Relaxed surfaces of CoSi2 (Fm-3m)

Miller indices refer to the conventional cell with roughly a = 5.3 Å. A slab's termination, or an adsorbate's site, needn't be the most stable one. Unless it was free, the lattice is the bulk crystal's, which may come from another functional.

A (111) slab with H added as an adsorbate (Co9HSi18), relaxed in RPBE with the first 15 atoms held:
28
Lattice="0 6.6012 0 -5.7168 3.3006 0 0 0 21.7996" pbc="T T F"
Si -1.906 1.1 5.84
Si -3.811 4.401 5.84
Si 0 4.401 5.84
Co 0 0 6.506
Co -1.906 3.301 6.506
Co -3.811 6.601 6.506
Si -3.811 2.2 7.314
Si 0 2.2 7.314
Si -1.906 5.501 7.314
Si 0 0 8.838
Si -1.906 3.301 8.838
Si -3.811 6.601 8.838
Co -3.811 2.2 9.65
Co 0 2.2 9.65
Co -1.906 5.501 9.65
Si -1.906 1.101 10.449
Si -5.716 7.702 10.449
Si -3.811 4.4 10.463
Si -3.811 2.239 11.967
Si -5.71 5.491 11.968
Si -1.913 5.491 11.968
Co -5.71 7.691 12.796
Co -1.913 7.691 12.796
Co -3.811 4.4 12.89
Si -1.873 3.273 13.428
Si -0.032 6.574 13.428
Si -3.811 6.639 13.46
H -3.811 5.146 14.323

A (111) slab with H added as an adsorbate (Co9HSi18), relaxed in RPBE with the first 15 atoms held:
28
Lattice="0 6.6012 0 -5.7168 3.3006 0 0 0 21.7996" pbc="T T F"
Si -1.906 1.1 5.84
Si -3.811 4.401 5.84
Si 0 4.401 5.84
Co 0 0 6.506
Co -1.906 3.301 6.506
Co -3.811 6.601 6.506
Si -3.811 2.2 7.314
Si 0 2.2 7.314
Si -1.906 5.501 7.314
Si 0 0 8.838
Si -1.906 3.301 8.838
Si -3.811 6.601 8.838
Co -3.811 2.2 9.65
Co 0 2.2 9.65
Co -1.906 5.501 9.65
Si -1.908 1.101 10.38
Si -3.809 4.402 10.38
Si 0 4.398 10.38
Si -3.826 2.209 11.979
Si 0 2.183 11.979
Si -1.891 5.51 11.979
Co -1.92 1.108 12.696
Co -3.797 4.409 12.696
Co 0 4.385 12.696
Si -1.906 3.301 13.342
Si -3.811 6.601 13.342
Si 0 0 13.408
H 0 0 14.917

A (111) slab with S added as an adsorbate (Co9SSi18), relaxed in RPBE with the first 15 atoms held:
28
Lattice="0 6.6012 0 -5.7168 3.3006 0 0 0 21.7996" pbc="T T F"
Si -1.906 1.1 5.84
Si -3.811 4.401 5.84
Si 0 4.401 5.84
Co 0 0 6.506
Co -1.906 3.301 6.506
Co -3.811 6.601 6.506
Si -3.811 2.2 7.314
Si 0 2.2 7.314
Si -1.906 5.501 7.314
Si 0 0 8.838
Si -1.906 3.301 8.838
Si -3.811 6.601 8.838
Co -3.811 2.2 9.65
Co 0 2.2 9.65
Co -1.906 5.501 9.65
Si -1.911 1.109 10.447
Si -3.822 4.401 10.447
Si -5.709 7.697 10.441
Si -0.011 2.222 11.959
Si -1.894 5.494 11.965
Si -3.836 8.801 11.959
Co -1.906 1.172 12.814
Co -3.874 4.366 12.814
Co -5.649 7.662 12.78
Si -3.733 6.556 13.378
Si -1.931 3.408 13.59
Si -0.106 6.569 13.59
S -0.535 4.71 14.958

A (111) slab with S added as an adsorbate (Co9SSi18), relaxed in RPBE with the first 15 atoms held:
28
Lattice="0 6.6012 0 -5.7168 3.3006 0 0 0 21.7996" pbc="T T F"
Si -1.906 1.1 5.84
Si -3.811 4.401 5.84
Si 0 4.401 5.84
Co 0 0 6.506
Co -1.906 3.301 6.506
Co -3.811 6.601 6.506
Si -3.811 2.2 7.314
Si 0 2.2 7.314
Si -1.906 5.501 7.314
Si 0 0 8.838
Si -1.906 3.301 8.838
Si -3.811 6.601 8.838
Co -3.811 2.2 9.65
Co 0 2.2 9.65
Co -1.906 5.501 9.65
Si -3.804 4.399 10.385
Si -5.712 7.696 10.385
Si -1.907 1.101 10.468
Si -3.766 2.174 11.973
Si -0.032 2.164 11.959
Si -1.89 5.547 11.959
Co -3.808 4.393 12.709
Co -5.708 7.702 12.709
Co -1.939 1.119 12.962
Si -1.899 3.379 13.374
Si -3.876 6.556 13.374
Si -5.643 3.258 13.467
S -1.132 0.654 15.055

A (111) slab with S added as an adsorbate (Co9SSi18), relaxed in RPBE with the first 15 atoms held:
28
Lattice="0 6.6012 0 -5.7168 3.3006 0 0 0 21.7996" pbc="T T F"
Si -1.906 1.1 5.84
Si -3.811 4.401 5.84
Si 0 4.401 5.84
Co 0 0 6.506
Co -1.906 3.301 6.506
Co -3.811 6.601 6.506
Si -3.811 2.2 7.314
Si 0 2.2 7.314
Si -1.906 5.501 7.314
Si 0 0 8.838
Si -1.906 3.301 8.838
Si -3.811 6.601 8.838
Co -3.811 2.2 9.65
Co 0 2.2 9.65
Co -1.906 5.501 9.65
Si -3.811 4.401 10.358
Si -1.906 1.1 10.472
Si 0 4.401 10.472
Si -0.014 2.208 11.981
Si -1.892 5.509 11.981
Si -3.811 8.785 11.981
Co -3.811 4.401 12.594
Co -1.906 1.1 12.871
Co 0 4.401 12.871
Si -5.662 3.332 13.528
Si -1.96 3.332 13.528
Si -3.811 6.538 13.528
S -3.811 4.401 14.886
